Relaxed structures: Pm-3m ZrRu(100) on Cmce Bi2TeO6(010)

5 cells of ZrRu(100) on 2 of Bi2TeO6(010), with [02-1] along [10-1]; the film is strained by +4.4% and +4.2% in the plane and −1.4% along its normal. The learned potential PET-MAD placed the film on the substrate, for up to three pairs of terminations. DFT then relaxed up to 6 Å on each side of the interface, with the rest of the substrate held and the rest of the film rigid, and the same atoms of each slab alone.

The interface (24 Bi, 72 O, 20 Ru, 12 Te and 20 Zr atoms), relaxed in r2SCAN+rVV10:
148
Lattice="5.362 5.3732 0 -5.362 5.3732 0 0 0 50.4" pbc="T T F"
O -1.409 1.718 6.503
O -4.091 6.346 6.505
O 1.271 6.346 6.505
O -1.409 7.091 6.503
Bi 0.225 2.377 7.562
Bi -2.455 5.683 7.553
Bi 2.907 5.683 7.553
Bi 0.225 7.751 7.562
O -0.152 0.562 8.827
O -0.152 5.935 8.827
O -2.833 7.492 8.83
O 2.529 7.492 8.83
O -1.135 3.772 10.145
O -3.817 4.286 10.144
O 1.545 4.286 10.144
O -1.135 9.145 10.145
Te 2.643 2.679 10.637
Te -0.037 5.378 10.636
Te 5.325 5.378 10.636
Te 2.643 8.053 10.637
O 1.063 1.587 11.1
O -1.618 6.473 11.103
O 3.744 6.473 11.103
O 1.063 6.96 11.1
O -2.681 3.08 12.473
O 2.681 3.08 12.473
O 0 4.98 12.473
O 0 10.353 12.473
Bi 0 2.739 13.487
Bi -2.681 5.321 13.487
Bi 2.681 5.321 13.487
Bi 0 8.112 13.487
O -1.341 1.343 14.793
O 1.341 1.343 14.793
O -4.022 4.03 14.755
O -1.341 4.03 14.755
O 1.341 4.03 14.755
O 4.021 4.03 14.755
O -1.341 6.717 14.793
O 1.341 6.717 14.793
Bi 0 0.052 16.061
Bi 0 5.425 16.061
Bi -2.681 8.008 16.061
Bi 2.681 8.008 16.061
O 0 2.293 17.075
O -2.681 5.766 17.075
O 2.681 5.766 17.075
O 0 7.667 17.075
O -4.021 4.03 18.455
O -1.341 4.03 18.455
O 1.341 4.03 18.455
O 4.022 4.03 18.455
Te 0 2.687 18.897
Te -2.681 5.373 18.897
Te 2.681 5.373 18.897
Te 0 8.06 18.897
O -1.341 1.343 19.339
O 1.341 1.343 19.339
O -1.341 6.717 19.339
O 1.341 6.717 19.339
O 0 3.08 20.719
O -2.681 4.98 20.719
O 2.681 4.98 20.719
O 0 8.453 20.719
Bi -2.681 2.739 21.733
Bi 2.681 2.739 21.733
Bi 0 5.321 21.733
Bi 0 10.695 21.733
O -1.341 1.343 23.039
O 1.341 1.343 23.039
O -4.022 4.03 23.001
O -1.341 4.03 23.001
O 1.341 4.03 23.001
O 4.021 4.03 23.001
O -1.341 6.717 23.039
O 1.341 6.717 23.039
Bi 0 2.635 24.307
Bi -2.681 5.425 24.307
Bi 2.681 5.425 24.307
Bi 0 8.008 24.307
O 0 0.393 25.321
O 0 5.766 25.321
O -2.681 7.667 25.321
O 2.681 7.667 25.321
O -0.919 9.069 26.642
O -3.674 4.352 26.661
O 1.874 4.632 26.853
Te -2.68 2.736 27.108
O -0.656 3.736 27.188
Te 0.195 5.441 27.169
Te -2.524 7.94 27.177
Te 0.065 10.663 27.17
O -1.482 6.285 27.627
O 1.13 1.437 27.689
O 0.998 7.14 27.69
O 3.922 6.218 27.92
O 0.105 9.902 29.006
O 0.532 4.997 29.158
Bi -0.505 3.052 29.509
O -2.49 3.77 29.508
Bi 2.802 4.79 29.711
Bi 1.005 8.287 30.038
Bi -3.242 6.407 30.89
O 1.876 3.39 31.207
O 2.653 6.335 31.196
O -0.801 9.001 31.63
O -0.764 3.573 31.736
O -3.71 4.309 31.75
Zr 0.86 3.205 32.922
Zr -0.022 10.42 32.889
Zr -2.132 4.205 33.018
Zr -1.226 7.605 33.041
Zr 2.132 6.321 33.132
Ru -3.367 6.395 34.57
Ru -1.271 1.977 34.682
Ru 3.059 4.2 34.668
Ru -0.107 5.319 34.654
Ru 0.875 8.457 34.675
Zr 0.893 3.095 36.217
Zr -2.314 4.185 36.244
Zr 5.207 5.253 36.217
Zr 1.979 6.324 36.303
Zr -1.251 7.394 36.257
Ru -1.233 2.036 37.813
Ru 3.046 4.169 37.807
Ru -0.18 5.242 37.806
Ru -3.391 6.325 37.781
Ru 0.914 8.485 37.812
Zr 0.901 3.1 39.445
Zr -2.316 4.175 39.445
Zr 5.191 5.25 39.445
Zr 1.973 6.324 39.445
Zr -1.244 7.399 39.445
Ru -1.244 2.022 40.974
Ru 3.046 4.171 40.974
Ru -0.172 5.246 40.974
Ru -3.389 6.32 40.974
Ru 0.901 8.47 40.974
Zr 0.902 3.094 42.696
Zr -2.315 4.169 42.696
Zr 5.192 5.244 42.696
Zr 1.974 6.318 42.696
Zr -1.243 7.393 42.696
Ru -1.243 2.017 43.861
Ru 3.047 4.166 43.861
Ru -0.171 5.24 43.861
Ru -3.388 6.315 43.861
Ru 0.902 8.464 43.861

The strained slab of Pm-3m ZrRu(100) alone (20 Ru and 20 Zr atoms), relaxed in r2SCAN+rVV10:
40
Lattice="5.362 5.3732 0 -5.362 5.3732 0 0 0 24" pbc="T T F"
Zr 0.773 2.938 6.686
Zr -2.444 4.017 6.687
Zr 5.062 5.088 6.686
Zr 1.847 6.163 6.687
Zr -1.371 7.24 6.687
Ru -1.352 1.881 8.049
Ru 2.938 4.035 8.049
Ru -0.28 5.105 8.049
Ru -3.492 6.185 8.05
Ru 0.791 8.335 8.05
Zr 0.793 2.961 9.773
Zr -2.425 4.036 9.774
Zr 5.083 5.112 9.774
Zr 1.865 6.185 9.774
Zr -1.352 7.261 9.774
Ru -1.355 1.889 11.277
Ru 2.934 4.038 11.277
Ru -0.283 5.113 11.277
Ru -3.5 6.187 11.277
Ru 0.79 8.337 11.277
Zr 0.784 2.963 12.943
Zr -2.433 4.037 12.943
Zr 5.074 5.112 12.943
Zr 1.857 6.187 12.943
Zr -1.36 7.261 12.943
Ru -1.361 1.885 14.472
Ru 2.929 4.034 14.472
Ru -0.288 5.108 14.472
Ru -3.505 6.183 14.472
Ru 0.784 8.332 14.472
Zr 0.786 2.957 16.194
Zr -2.432 4.032 16.194
Zr 5.075 5.106 16.194
Zr 1.858 6.181 16.194
Zr -1.359 7.255 16.194
Ru -1.359 1.879 17.36
Ru 2.93 4.029 17.36
Ru -0.287 5.103 17.36
Ru -3.504 6.178 17.36
Ru 0.785 8.327 17.36
